Relaxed structures from a DFT study of Rh(acac)(cod) adsorbed on Rh(111) precovered with 0.6 acac per nm²

They can include metastable forms and reference structures, such as a clean host or a free molecule. Learned potentials proposed many of the starting structures, and made any amorphous part.

A slab (C18H26O4Rh101), relaxed in rev-vdW-DF2 with the first 50 atoms held:
149
Lattice="13.4753 0 0 -6.7377 11.67 0 0 0 27.5" pbc="T T F"
Rh 0 1.556 6
Rh 2.695 1.556 6
Rh 5.39 1.556 6
Rh 8.085 1.556 6
Rh 10.78 1.556 6
Rh -1.347 3.89 6
Rh 1.348 3.89 6
Rh 4.043 3.89 6
Rh 6.738 3.89 6
Rh 9.433 3.89 6
Rh -2.695 6.224 6
Rh 0 6.224 6
Rh 2.695 6.224 6
Rh 5.39 6.224 6
Rh 8.085 6.224 6
Rh -4.043 8.558 6
Rh -1.347 8.558 6
Rh 1.348 8.558 6
Rh 4.043 8.558 6
Rh 6.738 8.558 6
Rh -5.39 10.892 6
Rh -2.695 10.892 6
Rh 0 10.892 6
Rh 2.695 10.892 6
Rh 5.39 10.892 6
Rh 1.348 0.778 8.2
Rh 4.043 0.778 8.2
Rh 6.738 0.778 8.2
Rh 9.433 0.778 8.2
Rh 12.128 0.778 8.2
Rh 0 3.112 8.2
Rh 2.695 3.112 8.2
Rh 5.39 3.112 8.2
Rh 8.085 3.112 8.2
Rh 10.78 3.112 8.2
Rh -1.347 5.446 8.2
Rh 1.348 5.446 8.2
Rh 4.043 5.446 8.2
Rh 6.738 5.446 8.2
Rh 9.433 5.446 8.2
Rh -2.695 7.78 8.2
Rh 0 7.78 8.2
Rh 2.695 7.78 8.2
Rh 5.39 7.78 8.2
Rh 8.085 7.78 8.2
Rh -4.043 10.114 8.2
Rh -1.347 10.114 8.2
Rh 1.348 10.114 8.2
Rh 4.043 10.114 8.2
Rh 6.738 10.114 8.2
Rh 6.737 2.333 10.348
Rh 2.693 4.666 10.347
Rh -1.357 11.665 10.349
Rh 1.346 11.668 10.345
Rh 4.045 11.667 10.347
Rh -1.334 2.338 10.36
Rh 1.36 2.327 10.373
Rh 4.025 2.321 10.385
Rh 9.466 2.321 10.4
Rh -2.689 4.668 10.36
Rh 0.007 4.679 10.37
Rh 5.388 4.67 10.356
Rh 8.092 4.666 10.356
Rh -4.044 7.006 10.36
Rh -1.339 6.999 10.361
Rh 1.34 7.009 10.367
Rh 4.021 7.002 10.397
Rh 6.727 7.009 10.366
Rh -2.695 9.329 10.358
Rh 0.008 9.327 10.371
Rh 2.682 9.331 10.369
Rh 5.366 9.336 10.419
Rh -5.399 9.356 10.393
Rh -4.055 11.664 10.371
Rh 6.738 11.666 10.358
Rh 5.407 1.553 12.52
Rh 8.07 1.565 12.52
Rh -1.355 3.918 12.523
Rh 1.34 3.866 12.512
Rh 4.072 3.871 12.516
Rh 6.755 3.881 12.511
Rh 9.443 3.887 12.533
Rh 2.703 6.146 12.53
Rh -2.689 6.222 12.535
Rh 8.097 6.214 12.531
Rh -4.042 8.541 12.53
Rh 6.744 8.546 12.527
Rh -1.367 8.559 12.515
Rh -2.678 10.873 12.508
Rh -0.019 10.914 12.514
Rh 2.655 10.927 12.493
Rh 5.326 10.859 12.541
Rh 10.787 1.549 12.613
Rh -0.004 1.579 12.561
Rh 2.699 1.553 12.602
Rh 5.403 6.206 12.566
Rh 4.032 8.53 12.597
Rh 0.02 6.234 12.675
Rh 1.33 8.612 12.676
Rh -5.394 10.888 12.711
O 11.776 0.397 14.27
C -0.42 0.895 14.498
O 2.098 5.772 14.502
O 2.538 1.194 14.62
C 0.896 6.464 14.623
C 0.99 7.934 14.696
O 3.45 8.369 14.652
C 2.15 8.789 14.713
C -6.163 11.457 14.651
C 1.982 0.011 14.821
H 4.597 3.792 14.832
H 7.501 6.05 14.812
H 2.765 10.857 14.969
H 0.09 8.404 15.108
H 6.905 10.545 15.111
H 6.876 3.903 15.222
Rh 3.989 6.424 15.216
H 6.164 7.973 15.169
H -2.904 10.643 15.207
H -1.165 2.749 15.299
H 1.03 10.554 15.326
H -0.148 4.753 15.426
C 2.043 10.134 15.394
C -0.399 1.996 15.536
H 0.592 2.467 15.578
C 4.865 4.508 15.632
C -0.017 5.819 15.648
H -4.369 9.697 15.628
C -3.926 10.702 15.617
H -1.005 6.302 15.656
C 6.959 5.995 15.781
C 5.925 7.095 15.789
C 6.355 4.581 15.926
H 2.864 4.31 16.326
H -0.633 1.563 16.527
C 3.827 4.789 16.545
H 2.313 10.009 16.46
H 7.726 6.179 16.559
H 0.437 5.918 16.653
H -3.849 11.077 16.653
H 6.546 4.173 16.935
C 5.015 7.272 16.86
H 4.567 8.265 16.985
C 3.982 5.267 17.97
C 5.033 6.379 18.091
H 6.037 5.946 18.218
H 3.004 5.652 18.303
H 4.222 4.415 18.636
H 4.838 6.983 18.991

A slab (C18H26O4Rh101), relaxed in rev-vdW-DF2 with the first 50 atoms held:
149
Lattice="13.4753 0 0 -6.7377 11.67 0 0 0 27.5" pbc="T T F"
Rh 0 1.556 6
Rh 2.695 1.556 6
Rh 5.39 1.556 6
Rh 8.085 1.556 6
Rh 10.78 1.556 6
Rh -1.347 3.89 6
Rh 1.348 3.89 6
Rh 4.043 3.89 6
Rh 6.738 3.89 6
Rh 9.433 3.89 6
Rh -2.695 6.224 6
Rh 0 6.224 6
Rh 2.695 6.224 6
Rh 5.39 6.224 6
Rh 8.085 6.224 6
Rh -4.043 8.558 6
Rh -1.347 8.558 6
Rh 1.348 8.558 6
Rh 4.043 8.558 6
Rh 6.738 8.558 6
Rh -5.39 10.892 6
Rh -2.695 10.892 6
Rh 0 10.892 6
Rh 2.695 10.892 6
Rh 5.39 10.892 6
Rh 1.348 0.778 8.2
Rh 4.043 0.778 8.2
Rh 6.738 0.778 8.2
Rh 9.433 0.778 8.2
Rh 12.128 0.778 8.2
Rh 0 3.112 8.2
Rh 2.695 3.112 8.2
Rh 5.39 3.112 8.2
Rh 8.085 3.112 8.2
Rh 10.78 3.112 8.2
Rh -1.347 5.446 8.2
Rh 1.348 5.446 8.2
Rh 4.043 5.446 8.2
Rh 6.738 5.446 8.2
Rh 9.433 5.446 8.2
Rh -2.695 7.78 8.2
Rh 0 7.78 8.2
Rh 2.695 7.78 8.2
Rh 5.39 7.78 8.2
Rh 8.085 7.78 8.2
Rh -4.043 10.114 8.2
Rh -1.347 10.114 8.2
Rh 1.348 10.114 8.2
Rh 4.043 10.114 8.2
Rh 6.738 10.114 8.2
Rh 8.088 0.003 10.348
Rh 1.346 2.332 10.35
Rh 8.076 9.336 10.349
Rh 4.038 11.659 10.334
Rh 2.7 0.003 10.351
Rh 5.403 0.003 10.356
Rh 4.052 2.339 10.356
Rh 9.443 2.327 10.377
Rh 12.115 2.334 10.38
Rh 6.746 2.353 10.376
Rh -0.009 4.662 10.366
Rh 2.705 4.677 10.358
Rh 5.406 4.67 10.367
Rh 8.085 4.67 10.379
Rh 10.761 4.668 10.408
Rh -1.374 6.984 10.387
Rh 1.342 7.01 10.378
Rh 4.05 7.012 10.383
Rh 6.744 6.999 10.37
Rh 9.417 6.998 10.367
Rh -2.694 9.334 10.352
Rh 0.012 9.323 10.376
Rh 2.696 9.323 10.364
Rh 5.377 9.34 10.386
Rh 6.73 11.667 10.36
Rh 8.067 1.52 12.506
Rh 0.043 1.571 12.509
Rh 2.71 1.56 12.526
Rh 5.392 1.564 12.533
Rh 9.47 3.803 12.545
Rh 1.372 3.881 12.528
Rh 4.072 3.878 12.531
Rh -0.005 6.203 12.519
Rh 2.702 6.185 12.513
Rh 5.39 6.221 12.519
Rh -4.029 8.621 12.502
Rh -1.359 8.57 12.517
Rh 6.729 8.576 12.512
Rh -5.372 10.91 12.514
Rh -2.685 10.914 12.527
Rh -0.017 10.89 12.516
Rh 2.652 10.86 12.547
Rh 5.424 10.901 12.545
Rh 10.786 1.479 12.58
Rh -1.327 3.88 12.58
Rh -2.703 6.236 12.599
Rh 1.331 8.533 12.608
Rh 6.803 3.894 12.713
Rh 8.07 6.296 12.673
Rh 4.027 8.548 12.705
O 11.265 0.03 14.277
C 3.432 10.866 14.49
O 9.033 3.563 14.563
O -3.327 6.246 14.634
O 1.689 8.44 14.635
C 7.769 4.136 14.657
C 7.73 5.605 14.7
C 8.816 6.558 14.693
C 3.882 9.45 14.668
H 0.812 4.111 14.815
C 2.982 8.35 14.857
H -0.531 6.064 15.047
H -4.215 8.666 14.968
H 6.794 6.006 15.105
H 4.873 9.353 15.133
H 8.899 0.784 15.217
H 11.609 1.842 15.238
H 2.998 6.222 15.227
Rh 10.839 4.423 15.336
H 7.558 8.226 15.307
H 6.842 2.336 15.426
C 8.6 7.884 15.388
H 1.548 10.798 15.543
C 2.447 11.427 15.494
H 0.406 2.035 15.706
C 6.894 3.408 15.662
H 5.872 3.813 15.668
C 3.416 7.146 15.659
H 4.509 7.058 15.713
C 0.367 4.196 15.832
C -0.714 5.247 15.765
C 11.838 2.623 15.965
C -0.156 2.81 16.256
H 1.193 4.532 16.488
H 8.864 7.771 16.456
H 2.924 11.454 16.493
H 9.849 2.425 16.716
H 7.329 3.526 16.674
H 3.01 7.251 16.682
C -1.604 5.513 16.83
H -2.089 6.495 16.836
C 10.796 2.962 16.853
H 0.037 2.63 17.327
C 10.953 3.617 18.206
C -1.532 4.791 18.166
H -0.505 4.438 18.341
H 9.962 3.988 18.519
H 11.253 2.868 18.964
H -1.759 5.499 18.977

A slab (C18H26O4Rh101), relaxed in rev-vdW-DF2 with the first 50 atoms held:
149
Lattice="13.4753 0 0 -6.7377 11.67 0 0 0 27.5" pbc="T T F"
Rh 0 1.556 6
Rh 2.695 1.556 6
Rh 5.39 1.556 6
Rh 8.085 1.556 6
Rh 10.78 1.556 6
Rh -1.347 3.89 6
Rh 1.348 3.89 6
Rh 4.043 3.89 6
Rh 6.738 3.89 6
Rh 9.433 3.89 6
Rh -2.695 6.224 6
Rh 0 6.224 6
Rh 2.695 6.224 6
Rh 5.39 6.224 6
Rh 8.085 6.224 6
Rh -4.043 8.558 6
Rh -1.347 8.558 6
Rh 1.348 8.558 6
Rh 4.043 8.558 6
Rh 6.738 8.558 6
Rh -5.39 10.892 6
Rh -2.695 10.892 6
Rh 0 10.892 6
Rh 2.695 10.892 6
Rh 5.39 10.892 6
Rh 1.348 0.778 8.2
Rh 4.043 0.778 8.2
Rh 6.738 0.778 8.2
Rh 9.433 0.778 8.2
Rh 12.128 0.778 8.2
Rh 0 3.112 8.2
Rh 2.695 3.112 8.2
Rh 5.39 3.112 8.2
Rh 8.085 3.112 8.2
Rh 10.78 3.112 8.2
Rh -1.347 5.446 8.2
Rh 1.348 5.446 8.2
Rh 4.043 5.446 8.2
Rh 6.738 5.446 8.2
Rh 9.433 5.446 8.2
Rh -2.695 7.78 8.2
Rh 0 7.78 8.2
Rh 2.695 7.78 8.2
Rh 5.39 7.78 8.2
Rh 8.085 7.78 8.2
Rh -4.043 10.114 8.2
Rh -1.347 10.114 8.2
Rh 1.348 10.114 8.2
Rh 4.043 10.114 8.2
Rh 6.738 10.114 8.2
Rh 2.699 0.004 10.344
Rh 10.782 0.006 10.347
Rh 2.698 9.339 10.343
Rh 5.392 9.332 10.35
Rh 0.002 0.007 10.355
Rh 5.402 0.005 10.366
Rh 1.35 2.334 10.356
Rh 4.054 2.324 10.371
Rh 6.735 2.328 10.363
Rh 9.428 2.332 10.358
Rh -1.352 2.353 10.369
Rh -2.68 4.668 10.376
Rh -0.003 4.673 10.36
Rh 2.685 4.654 10.373
Rh 5.389 4.661 10.36
Rh 8.094 4.665 10.362
Rh -4.008 7.001 10.408
Rh -1.335 7.019 10.417
Rh 1.341 6.997 10.358
Rh 4.019 6.981 10.398
Rh 6.742 6.997 10.359
Rh -5.38 9.329 10.357
Rh -2.685 9.357 10.397
Rh 0.002 9.351 10.369
Rh 1.337 11.668 10.373
Rh -0.015 1.532 12.511
Rh 10.782 1.55 12.528
Rh 2.663 1.577 12.51
Rh 8.105 1.571 12.521
Rh 4.068 3.886 12.52
Rh 6.731 3.888 12.538
Rh 9.407 3.878 12.523
Rh 5.39 6.218 12.534
Rh 8.078 6.215 12.532
Rh 0.016 6.322 12.539
Rh 1.407 8.593 12.491
Rh 4.064 8.572 12.521
Rh 6.73 8.554 12.521
Rh -5.426 10.893 12.514
Rh -2.77 10.931 12.532
Rh 2.729 10.906 12.516
Rh 5.384 10.891 12.522
Rh 1.361 3.874 12.592
Rh -2.683 6.225 12.592
Rh 2.694 6.235 12.601
Rh -4.071 8.562 12.576
Rh -1.368 8.607 12.575
Rh 5.387 1.538 12.671
Rh -1.342 3.854 12.668
Rh 0.057 10.892 12.677
O 1.176 5.957 14.292
O -1.775 5.966 14.466
O -2.801 11.662 14.507
C 5.148 0.67 14.622
C -0.308 4.022 14.643
C 1.041 4.619 14.552
O -1.283 9.181 14.617
C -1.609 4.659 14.687
H 6.838 8.963 14.732
C -0.251 10.069 14.709
C -0.377 11.504 14.698
H 1.194 8.467 14.959
H -5.564 11.079 14.975
H 7.224 0.359 15.122
H -0.286 3.032 15.109
H 9.784 4.236 15.084
H -3.678 7.059 15.1
Rh -3.24 9.731 15.231
H 3.064 4.437 15.265
H 4.229 2.454 15.421
C 0.946 9.453 15.396
H 1.829 10.104 15.354
C 10.777 4 15.507
C 5.074 1.792 15.64
H 5.998 2.388 15.636
H 10.895 2.909 15.551
H 2.03 3.015 15.623
C 2.054 4.112 15.555
H 7.515 6.953 15.609
C 7.284 9.098 15.744
C -5.255 10.279 15.673
C -4.004 7.795 15.838
C 7.985 7.791 16.153
H 6.422 9.323 16.403
H 10.809 4.413 16.533
H 0.68 9.268 16.454
H 1.824 4.537 16.551
H -1.999 7.837 16.556
H 4.935 1.359 16.651
C -3 8.255 16.719
C -4.398 10.651 16.737
H 2.689 0.02 16.753
H 7.836 7.587 17.227
C -3.23 8.867 18.083
C -4.358 9.913 18.067
H -5.332 9.437 18.254
H -2.291 9.351 18.396
H -3.433 8.076 18.831
H -4.205 10.637 18.881

A slab (C18H26O4Rh101), relaxed in rev-vdW-DF2 with the first 50 atoms held:
149
Lattice="13.4753 0 0 -6.7377 11.67 0 0 0 27.5" pbc="T T F"
Rh 0 1.556 6
Rh 2.695 1.556 6
Rh 5.39 1.556 6
Rh 8.085 1.556 6
Rh 10.78 1.556 6
Rh -1.347 3.89 6
Rh 1.348 3.89 6
Rh 4.043 3.89 6
Rh 6.738 3.89 6
Rh 9.433 3.89 6
Rh -2.695 6.224 6
Rh 0 6.224 6
Rh 2.695 6.224 6
Rh 5.39 6.224 6
Rh 8.085 6.224 6
Rh -4.043 8.558 6
Rh -1.347 8.558 6
Rh 1.348 8.558 6
Rh 4.043 8.558 6
Rh 6.738 8.558 6
Rh -5.39 10.892 6
Rh -2.695 10.892 6
Rh 0 10.892 6
Rh 2.695 10.892 6
Rh 5.39 10.892 6
Rh 1.348 0.778 8.2
Rh 4.043 0.778 8.2
Rh 6.738 0.778 8.2
Rh 9.433 0.778 8.2
Rh 12.128 0.778 8.2
Rh 0 3.112 8.2
Rh 2.695 3.112 8.2
Rh 5.39 3.112 8.2
Rh 8.085 3.112 8.2
Rh 10.78 3.112 8.2
Rh -1.347 5.446 8.2
Rh 1.348 5.446 8.2
Rh 4.043 5.446 8.2
Rh 6.738 5.446 8.2
Rh 9.433 5.446 8.2
Rh -2.695 7.78 8.2
Rh 0 7.78 8.2
Rh 2.695 7.78 8.2
Rh 5.39 7.78 8.2
Rh 8.085 7.78 8.2
Rh -4.043 10.114 8.2
Rh -1.347 10.114 8.2
Rh 1.348 10.114 8.2
Rh 4.043 10.114 8.2
Rh 6.738 10.114 8.2
Rh 6.729 2.331 10.349
Rh 2.691 4.665 10.341
Rh -1.354 11.662 10.35
Rh -1.334 2.329 10.358
Rh 1.341 2.32 10.402
Rh 4.011 2.314 10.391
Rh 9.441 2.33 10.363
Rh -2.693 4.67 10.353
Rh 0.003 4.68 10.368
Rh 5.382 4.669 10.356
Rh 8.081 4.67 10.351
Rh -1.339 7.001 10.356
Rh 1.342 7.009 10.361
Rh 4.02 7.005 10.405
Rh 6.721 7.006 10.369
Rh 9.43 7.002 10.354
Rh -2.693 9.327 10.353
Rh 0.012 9.33 10.369
Rh 2.685 9.331 10.378
Rh 5.365 9.325 10.403
Rh 8.074 9.341 10.373
Rh -4.056 11.658 10.37
Rh 1.354 11.668 10.352
Rh 4.056 11.658 10.374
Rh 6.736 11.655 10.372
Rh 5.402 1.549 12.521
Rh -0.037 1.612 12.54
Rh 8.077 1.566 12.52
Rh 10.765 1.591 12.528
Rh -1.372 3.922 12.512
Rh 1.358 3.881 12.512
Rh 4.07 3.863 12.518
Rh 6.752 3.882 12.511
Rh 9.425 3.9 12.524
Rh -2.689 6.221 12.528
Rh 2.717 6.159 12.518
Rh 8.094 6.214 12.529
Rh -4.035 8.528 12.519
Rh 6.743 8.534 12.52
Rh -1.363 8.556 12.509
Rh -2.655 10.873 12.504
Rh 0.002 10.912 12.515
Rh 2.703 10.936 12.513
Rh 2.684 1.538 12.616
Rh 0.02 6.221 12.648
Rh 5.398 6.21 12.567
Rh 4.033 8.562 12.625
Rh 1.328 8.602 12.679
Rh -5.357 10.835 12.652
Rh 5.4 10.918 12.679
O -0.575 1.349 14.481
O 2.095 5.693 14.466
O 2.299 1.121 14.602
C 0.871 6.342 14.601
C 12.862 0.032 14.687
C 0.914 7.81 14.68
O 3.361 8.351 14.695
C 2.04 8.714 14.723
C -6.08 10.955 14.674
C -4.739 11.514 14.744
H 4.566 3.774 14.821
H 7.451 6.053 14.814
H 2.424 10.838 14.949
H -2.686 10.87 15
H -0.011 8.242 15.077
H 7.313 9.952 15.108
H 6.845 3.897 15.208
Rh 3.944 6.397 15.23
H 6.101 7.959 15.19
H -0.108 4.562 15.342
H -3.897 9.612 15.426
C 1.824 10.039 15.419
H 0.769 10.344 15.387
C -3.681 10.69 15.45
H 10.928 0.197 15.598
C 4.831 4.486 15.627
C -0.026 5.63 15.595
H -1.033 6.069 15.606
H 4.853 10.2 15.628
C 5.102 11.267 15.715
C 6.915 5.984 15.786
C 5.873 7.078 15.809
C 6.322 4.565 15.919
H 2.834 4.264 16.326
C 3.793 4.75 16.546
H 2.151 9.953 16.472
H -3.628 11.03 16.5
H 0.412 5.717 16.609
H 7.684 6.167 16.561
H 5.514 11.456 16.724
H 6.517 4.15 16.923
C 4.965 7.236 16.884
H 4.506 8.221 17.023
C 3.951 5.213 17.975
C 4.995 6.331 18.105
H 6.003 5.904 18.223
H 2.972 5.586 18.317
H 4.199 4.354 18.63
H 4.8 6.923 19.011

A slab (C18H26O4Rh101), relaxed in rev-vdW-DF2 with the first 50 atoms held:
149
Lattice="13.4753 0 0 -6.7377 11.67 0 0 0 27.5" pbc="T T F"
Rh 0 1.556 6
Rh 2.695 1.556 6
Rh 5.39 1.556 6
Rh 8.085 1.556 6
Rh 10.78 1.556 6
Rh -1.347 3.89 6
Rh 1.348 3.89 6
Rh 4.043 3.89 6
Rh 6.738 3.89 6
Rh 9.433 3.89 6
Rh -2.695 6.224 6
Rh 0 6.224 6
Rh 2.695 6.224 6
Rh 5.39 6.224 6
Rh 8.085 6.224 6
Rh -4.043 8.558 6
Rh -1.347 8.558 6
Rh 1.348 8.558 6
Rh 4.043 8.558 6
Rh 6.738 8.558 6
Rh -5.39 10.892 6
Rh -2.695 10.892 6
Rh 0 10.892 6
Rh 2.695 10.892 6
Rh 5.39 10.892 6
Rh 1.348 0.778 8.2
Rh 4.043 0.778 8.2
Rh 6.738 0.778 8.2
Rh 9.433 0.778 8.2
Rh 12.128 0.778 8.2
Rh 0 3.112 8.2
Rh 2.695 3.112 8.2
Rh 5.39 3.112 8.2
Rh 8.085 3.112 8.2
Rh 10.78 3.112 8.2
Rh -1.347 5.446 8.2
Rh 1.348 5.446 8.2
Rh 4.043 5.446 8.2
Rh 6.738 5.446 8.2
Rh 9.433 5.446 8.2
Rh -2.695 7.78 8.2
Rh 0 7.78 8.2
Rh 2.695 7.78 8.2
Rh 5.39 7.78 8.2
Rh 8.085 7.78 8.2
Rh -4.043 10.114 8.2
Rh -1.347 10.114 8.2
Rh 1.348 10.114 8.2
Rh 4.043 10.114 8.2
Rh 6.738 10.114 8.2
Rh 2.695 -0.001 10.354
Rh 5.393 0 10.357
Rh 8.091 0.005 10.361
Rh 10.771 0 10.375
Rh 13.469 0 10.356
Rh 1.35 2.333 10.355
Rh 4.072 2.318 10.403
Rh 6.747 2.333 10.356
Rh 9.45 2.323 10.372
Rh 12.113 2.324 10.388
Rh -2.693 4.664 10.358
Rh 0.001 4.666 10.356
Rh 2.7 4.663 10.361
Rh 5.391 4.664 10.36
Rh 8.089 4.662 10.357
Rh -1.345 7.006 10.354
Rh 1.35 7.016 10.356
Rh 4.039 7.007 10.358
Rh 6.735 6.998 10.356
Rh 9.432 7 10.357
Rh -2.696 9.335 10.359
Rh 5.384 9.336 10.357
Rh 8.081 9.334 10.355
Rh 0.004 9.361 10.393
Rh 2.695 9.364 10.394
Rh 0.014 1.559 12.523
Rh 2.679 1.555 12.53
Rh 8.092 1.591 12.549
Rh -1.336 3.91 12.528
Rh 1.351 3.892 12.527
Rh 4.048 3.889 12.536
Rh 6.734 3.916 12.523
Rh 9.432 3.913 12.526
Rh -2.697 6.223 12.529
Rh 0.001 6.218 12.526
Rh 2.698 6.216 12.529
Rh 5.383 6.224 12.534
Rh 8.082 6.223 12.528
Rh -4.056 8.54 12.526
Rh -1.361 8.532 12.534
Rh 1.346 8.547 12.528
Rh 4.043 8.539 12.53
Rh 6.736 8.547 12.525
Rh -5.408 10.883 12.521
Rh -2.745 10.86 12.528
Rh 5.411 10.87 12.513
Rh 5.4 1.544 12.604
Rh 10.787 1.575 12.6
Rh -0.061 10.852 12.554
Rh 2.691 10.894 12.706
O 6.418 0.443 14.27
C 7.699 0.927 14.503
O 10.661 1.189 14.607
H 2.969 1.353 14.634
H -2.643 10.925 14.601
C 1.943 11.479 14.655
C 10.092 0.016 14.819
H 0.506 7.117 14.801
H 1.529 10.571 15.115
H 5.189 10.597 15.148
H 7.027 2.841 15.257
C 7.748 2.05 15.516
H 8.757 2.481 15.563
C 4.186 10.697 15.598
C -3.149 11.181 15.571
C 3.026 0.915 15.664
H 3.712 9.708 15.653
H 4.69 2.271 15.869
H -0.69 6.488 15.947
C 0.262 7.034 15.884
H 1.984 0.891 16.015
H -3.431 9.089 15.959
O -0.95 9.046 16.076
H 1.063 6.463 16.369
C -3.564 10.098 16.368
H 7.483 1.638 16.508
C 3.916 1.828 16.517
C 0.1 8.414 16.454
H 4.325 11.092 16.621
H 3.331 2.674 16.926
Rh -1.65 10.763 16.975
H -5.584 10.255 17.135
C 1.091 8.91 17.325
H 1.958 8.27 17.488
C -4.544 10.221 17.515
C 4.607 1.055 17.616
H 5.54 1.498 17.985
C 1.062 10.128 18.019
O 0.091 10.969 18.03
H 1.925 0.654 18.064
H -4.466 9.303 18.117
C -4.248 11.445 18.41
C 3.977 0.107 18.453
H 2.601 11.52 18.535
H 3.065 9.81 18.811
C 2.243 10.533 18.864
H -4.601 11.241 19.432
H -2.256 11.548 19.399
H 1.923 10.642 19.911

A slab (C18H26O4Rh101), relaxed in rev-vdW-DF2 with the first 50 atoms held:
149
Lattice="13.4753 0 0 -6.7377 11.67 0 0 0 32.5" pbc="T T F"
Rh 0 1.556 6
Rh 2.695 1.556 6
Rh 5.39 1.556 6
Rh 8.085 1.556 6
Rh 10.78 1.556 6
Rh -1.347 3.89 6
Rh 1.348 3.89 6
Rh 4.043 3.89 6
Rh 6.738 3.89 6
Rh 9.433 3.89 6
Rh -2.695 6.224 6
Rh 0 6.224 6
Rh 2.695 6.224 6
Rh 5.39 6.224 6
Rh 8.085 6.224 6
Rh -4.043 8.558 6
Rh -1.347 8.558 6
Rh 1.348 8.558 6
Rh 4.043 8.558 6
Rh 6.738 8.558 6
Rh -5.39 10.892 6
Rh -2.695 10.892 6
Rh 0 10.892 6
Rh 2.695 10.892 6
Rh 5.39 10.892 6
Rh 1.348 0.778 8.2
Rh 4.043 0.778 8.2
Rh 6.738 0.778 8.2
Rh 9.433 0.778 8.2
Rh 12.128 0.778 8.2
Rh 0 3.112 8.2
Rh 2.695 3.112 8.2
Rh 5.39 3.112 8.2
Rh 8.085 3.112 8.2
Rh 10.78 3.112 8.2
Rh -1.347 5.446 8.2
Rh 1.348 5.446 8.2
Rh 4.043 5.446 8.2
Rh 6.738 5.446 8.2
Rh 9.433 5.446 8.2
Rh -2.695 7.78 8.2
Rh 0 7.78 8.2
Rh 2.695 7.78 8.2
Rh 5.39 7.78 8.2
Rh 8.085 7.78 8.2
Rh -4.043 10.114 8.2
Rh -1.347 10.114 8.2
Rh 1.348 10.114 8.2
Rh 4.043 10.114 8.2
Rh 6.738 10.114 8.2
Rh 2.694 0.001 10.358
Rh 5.39 0.004 10.357
Rh 8.09 0.007 10.358
Rh 10.778 0.019 10.389
Rh 13.472 0 10.357
Rh 1.342 2.333 10.356
Rh 4.043 2.338 10.357
Rh 6.742 2.34 10.358
Rh 9.438 2.342 10.376
Rh 12.11 2.324 10.372
Rh -2.692 4.661 10.362
Rh -0.005 4.662 10.357
Rh 2.692 4.67 10.359
Rh 5.397 4.67 10.36
Rh 8.11 4.653 10.395
Rh -4.025 6.986 10.393
Rh -1.347 6.998 10.352
Rh 1.319 6.986 10.403
Rh 4.037 6.999 10.36
Rh 6.748 6.994 10.362
Rh -5.39 9.333 10.355
Rh -2.695 9.336 10.358
Rh 0.001 9.337 10.355
Rh 2.695 9.336 10.356
Rh 5.388 9.337 10.357
Rh 0.024 1.55 12.52
Rh 8.058 1.546 12.519
Rh 2.699 1.557 12.527
Rh 5.387 1.561 12.526
Rh -1.317 3.872 12.543
Rh 1.377 3.883 12.521
Rh 4.052 3.896 12.532
Rh 6.727 3.896 12.532
Rh 2.694 6.224 12.535
Rh 5.388 6.227 12.53
Rh 8.08 6.236 12.531
Rh -4.054 8.582 12.526
Rh -1.338 8.613 12.518
Rh 1.355 8.573 12.531
Rh 4.046 8.555 12.529
Rh 6.737 8.56 12.529
Rh -5.387 10.893 12.531
Rh -2.697 10.905 12.527
Rh 0.004 10.901 12.528
Rh 2.69 10.875 12.527
Rh 5.402 10.874 12.525
Rh 10.793 1.543 12.6
Rh -0.011 6.235 12.609
Rh -2.692 6.306 12.555
Rh 9.442 3.897 12.712
O -1.468 5.908 14.253
C -1.676 4.555 14.493
O 10.546 1.854 14.609
C 10.342 4.257 14.652
C 9.82 2.931 14.833
H 9.765 5.071 15.111
H 7.989 1.865 15.241
H 0.327 4.208 15.23
C -0.713 3.973 15.503
C 8.565 2.716 15.641
H -0.835 2.884 15.574
H 7.928 3.609 15.663
H -0.918 4.425 16.492
H 8.861 2.457 16.674
H -1.444 9.933 17.919
H -1.11 3.42 18.67
H -0.534 5.729 18.667
C -1.196 10.28 18.934
H -0.102 10.378 18.979
H -1.66 11.259 19.099
C -0.461 5.23 19.641
C -0.962 3.795 19.694
H 10.35 3.876 19.78
O -1.048 8.123 19.852
C -1.651 9.252 19.937
H -0.193 3.148 20.142
H 1.041 6.642 20.217
C 11.187 3.688 20.472
C 0.463 5.775 20.558
H -3.067 10.59 20.794
H 11.04 2.66 20.857
C -2.667 9.579 20.85
Rh -1.461 6.499 21.017
H 1.856 4.368 21.439
C -2.391 4.702 21.591
C 1.043 5.051 21.753
C -3.23 8.733 21.819
H 10.06 4.965 21.88
O -2.905 7.512 22.044
H -0.137 3.263 22.196
H 1.514 5.808 22.4
H 8.18 8.797 22.37
C -1.372 5.003 22.519
C -0.027 4.293 22.564
H -4.445 10.343 22.636
C -4.346 9.253 22.691
H -1.685 5.489 23.45
H 0.304 4.207 23.61
H -4.174 8.947 23.731
